Relaxed structures: Zn0.125Cd0.875Se/Zn0.3125Cd0.6875S0.6875Se0.1875Te0.125 on Zn0.25Cd0.75Se(001)

Each layer is strained to the substrate's lattice, and an alloy is one quasirandom cell.

Bulk Zn0.3125Cd0.6875S0.6875Se0.1875Te0.125, strained in its (001) plane (11 Cd, 11 S, 3 Se, 2 Te and 5 Zn atoms), relaxed in r2SCAN+rVV10:
32
Lattice="8.4825 0 0 0 8.4825 0 0 0 11.1823" pbc="T T T"
Cd 4.256 0.044 0.624
Zn 0.014 0.224 0.733
Zn 0.024 4.055 0.842
Zn 4.218 4.173 0.755
S 2.141 4.195 1.938
S 6.349 4.081 1.978
Se 2.047 0.026 2.071
Se 6.457 0.147 2.107
Zn 6.367 2.232 3.442
Cd 2.099 6.24 3.41
Cd 6.389 6.255 3.392
Cd 2.114 2.223 3.492
S 4.364 2.196 4.688
S 8.36 2.207 4.74
S 4.232 6.296 4.804
S 0.014 6.296 4.858
Cd 4.147 0.053 6.033
Cd 0.086 0.046 6.102
Cd 0.008 4.207 6.328
Cd 4.227 4.183 6.269
Te 6.326 0.018 7.727
S 2.135 4.09 7.75
S 6.339 4.179 7.673
Se 2.147 0.166 7.78
Cd 2.235 6.293 9.071
Zn 2.13 2.234 9.217
Cd 6.209 6.167 9.187
Cd 6.38 2.273 9.336
S 4.106 2.283 10.537
S 0.147 2.179 10.6
S 4.202 6.189 10.704
Te 0.002 6.34 10.727

A superlattice of the two layers (35 Cd, 17 S, 29 Se, 2 Te and 13 Zn atoms), relaxed in r2SCAN:
96
Lattice="8.4825 0 0 0 8.4825 0 0 0 35.2103" pbc="T T T"
Zn 8.406 0.056 0.646
Cd 4.322 0.023 0.664
Cd 4.331 4.235 0.697
Cd 8.406 4.221 0.722
Se 2.012 0.036 2.016
Se 6.477 0.117 2.234
Se 2.134 4.238 2.159
Se 6.359 4.145 2.381
Cd 2.104 6.421 3.645
Cd 2.116 2.09 3.7
Zn 6.387 2.093 3.746
Cd 6.384 6.416 3.754
Se 4.347 2.108 5.171
Se 8.393 2.12 5.198
Se 0.038 6.367 5.299
Se 4.212 6.372 5.264
Cd 4.254 0.025 6.817
Cd 8.479 0.031 6.83
Cd 0 4.215 6.834
Cd 4.258 4.215 6.821
Se 2.127 0.012 8.399
Se 6.363 0.001 8.41
Se 2.123 4.237 8.432
Se 6.375 4.239 8.444
Cd 2.104 2.105 10.011
Cd 6.388 2.099 10.013
Cd 2.098 6.387 10.018
Cd 6.386 6.382 10.014
Se 0.005 1.992 11.638
Se 4.245 2.111 11.558
Se 4.252 6.368 11.577
Se 8.472 6.495 11.661
Zn 8.472 0.021 13.141
Cd 4.271 4.226 13.134
Cd 8.476 4.231 13.059
Cd 4.263 0.01 13.166
Se 2.104 4.258 14.634
Se 2.005 8.46 14.587
Se 6.484 0.109 14.658
Se 6.403 4.125 14.701
Zn 6.419 2.122 16.142
Cd 6.405 6.36 16.123
Cd 2.076 2.113 16.164
Cd 2.055 6.359 16.229
Se 4.366 2.212 17.534
Se 8.365 2.114 17.68
Se 4.269 6.239 17.684
Se 8.428 6.345 17.831
Cd 4.308 0.033 19.035
Zn 4.305 4.178 19.049
Zn 8.413 0.031 19.058
Zn 8.422 4.186 19.085
S 2.126 4.202 20.153
Se 2.012 0.001 20.36
S 6.36 4.127 20.37
Se 6.468 0.091 20.556
Cd 2.1 6.211 21.723
Cd 2.078 2.236 21.758
Zn 6.389 2.236 21.809
Cd 6.378 6.237 21.874
S 4.33 2.194 23.022
S 8.379 2.209 23.126
S 4.183 6.287 23.215
S 0.056 6.285 23.263
Cd 4.135 0.069 24.434
Cd 0.093 0.046 24.518
Cd 0.013 4.198 24.749
Cd 4.217 4.154 24.667
S 6.331 4.172 26.096
Te 6.318 0.012 26.152
Se 2.151 0.168 26.221
S 2.14 4.088 26.187
Cd 2.232 6.291 27.526
Cd 6.213 6.155 27.644
Zn 2.132 2.244 27.671
Cd 6.375 2.27 27.789
S 4.099 2.298 29.026
S 0.152 2.203 29.078
S 4.2 6.168 29.181
Te 0.008 6.33 29.206
Cd 4.233 0.034 30.279
Zn 0.031 0.236 30.387
Zn 4.185 4.173 30.47
Zn 0.046 4.06 30.559
Se 6.455 0.167 31.727
S 6.365 4.074 31.703
Se 2.043 0.031 31.757
S 2.123 4.204 31.754
Cd 6.418 6.303 33.03
Zn 6.381 2.19 33.147
Cd 2.059 6.308 33.218
Cd 2.109 2.167 33.281
S 4.405 2.147 34.44
S 8.328 2.049 34.538
S 4.294 6.353 34.484
S 8.414 6.468 34.648
